Relaxed structures: In0.75Ga0.25As/AlAs on In0.3Ga0.7As(001)

Each layer is strained to the substrate's lattice, and an alloy is one quasirandom cell.

Bulk In0.75Ga0.25As, strained in its (001) plane (16 As, 4 Ga and 12 In atoms), relaxed in r2SCAN+rVV10:
32
Lattice="8.177 0 0 0 8.177 0 0 0 12.3646" pbc="T T T"
In 4.104 0.022 0.749
In 8.16 0.027 0.738
Ga 4.108 4.066 0.747
In 8.164 4.066 0.736
As 2.154 4.073 2.223
As 6.029 4.086 2.247
As 2.052 0.007 2.322
As 6.125 0 2.347
In 2.11 2.066 3.888
In 6.07 2.069 3.892
In 2.114 6.105 3.892
In 6.075 6.107 3.894
As 0.001 2.056 5.38
As 8.173 6.122 5.405
As 4.091 2.046 5.593
As 4.109 6.13 5.617
Ga 4.106 0.017 6.997
In 8.152 0.016 6.982
Ga 4.108 4.072 6.993
In 8.153 4.073 6.981
As 2.137 4.089 8.412
As 2.143 8.176 8.436
As 6.025 0.095 8.53
As 6.037 3.999 8.506
In 2.089 2.06 10.019
Ga 6.07 2.065 10.017
In 2.103 6.117 10.02
In 6.079 6.12 10.022
As 8.074 2.046 11.44
As 0.005 6.137 11.538
As 4.177 2.137 11.587
As 4.09 6.036 11.684

A superlattice of the two layers (24 Al, 48 As, 5 Ga and 19 In atoms), relaxed in r2SCAN:
96
Lattice="8.177 0 0 0 8.177 0 0 0 35.1928" pbc="T T T"
In 0.008 4.094 0.821
Ga 4.085 4.094 0.759
In 0.008 8.173 0.812
In 4.083 8.173 0.759
As 2.172 4.105 2.286
As 6.009 4.094 2.264
As 2.072 8.161 2.383
As 6.108 8.174 2.36
In 2.117 2.069 3.914
In 6.062 2.07 3.905
In 6.067 6.109 3.918
In 2.121 6.109 3.97
As 8.173 2.059 5.394
As 8.158 6.123 5.441
As 4.094 2.048 5.619
As 4.123 6.132 5.665
Ga 4.107 0.023 7.028
In 8.147 0.024 7.006
Ga 4.108 4.069 7.025
In 8.148 4.07 7.01
As 2.136 4.087 8.439
As 2.142 0.001 8.46
As 6.032 3.998 8.536
As 6.022 0.098 8.558
In 2.096 2.058 10.046
Ga 6.064 2.064 10.04
In 2.112 6.118 10.045
In 6.073 6.122 10.047
As 8.071 2.045 11.443
As 0.005 6.138 11.545
As 4.18 2.133 11.622
As 4.093 6.039 11.726
In 8.152 0.031 13.1
In 8.158 4.062 13.095
In 4.108 0.024 13.163
Ga 4.112 4.061 13.15
As 2.129 4.056 14.591
As 6.053 4.08 14.636
As 2.023 0.021 14.697
As 6.151 0.003 14.744
In 2.056 6.1 16.225
In 2.057 2.068 16.277
In 6.123 2.071 16.292
In 6.122 6.101 16.279
As 4.085 2.048 17.908
As 0.006 2.063 17.885
As 0.015 6.109 17.862
As 4.074 6.125 17.884
Al 0.005 8.17 19.215
Al 4.085 8.17 19.245
Al 0.006 4.092 19.254
Al 4.085 4.092 19.258
As 2.044 4.09 20.641
As 6.135 4.092 20.631
As 2.038 8.173 20.622
As 6.141 8.171 20.613
Al 2.043 2.04 22.01
Al 6.136 2.04 22.002
Al 2.043 6.135 22.014
Al 6.136 6.135 22.009
As 4.091 2.042 23.387
As 8.176 2.042 23.39
As 0 6.133 23.395
As 4.091 6.134 23.391
Al 0 0 24.773
Al 4.09 0 24.771
Al 0 4.087 24.773
Al 4.09 4.087 24.772
As 2.045 0 26.15
As 6.134 0 26.152
As 2.044 4.088 26.156
As 6.135 4.088 26.157
Al 2.043 2.041 27.535
Al 6.136 2.04 27.535
Al 2.043 6.136 27.535
Al 6.136 6.136 27.535
As 0.001 2.034 28.922
As 4.09 2.041 28.91
As 0.001 6.143 28.922
As 4.09 6.136 28.911
Al 0.001 0.001 30.328
Al 4.09 0.001 30.297
Al 0 4.088 30.284
Al 4.09 4.088 30.284
As 2.064 0.001 31.7
As 6.116 0.002 31.704
As 2.044 4.088 31.657
As 6.135 4.087 31.661
Al 2.057 2.065 33.063
Al 6.123 2.065 33.07
Al 2.057 6.113 33.059
Al 6.123 6.113 33.063
As 0.005 2.049 34.402
As 4.088 6.038 34.448
As 0.003 6.13 34.392
As 4.086 2.14 34.458
